Relaxed crystal structures

FeRh5Al6 (P-3m1), relaxed in r2SCAN:
{"group": "P-3m1", "cell": {"a": 4.182, "c": 10.259}, "sites": [["Fe", "1a", 0, 0, 0], ["Rh", "1b", 0, 0, 0.5], ["Rh", "2d", "1/3", "2/3", 0.1664], ["Rh", "2d", "1/3", "2/3", 0.6667], ["Al", "2c", 0, 0, 0.2439], ["Al", "2d", "1/3", "2/3", 0.416], ["Al", "2d", "1/3", "2/3", 0.9213]]}
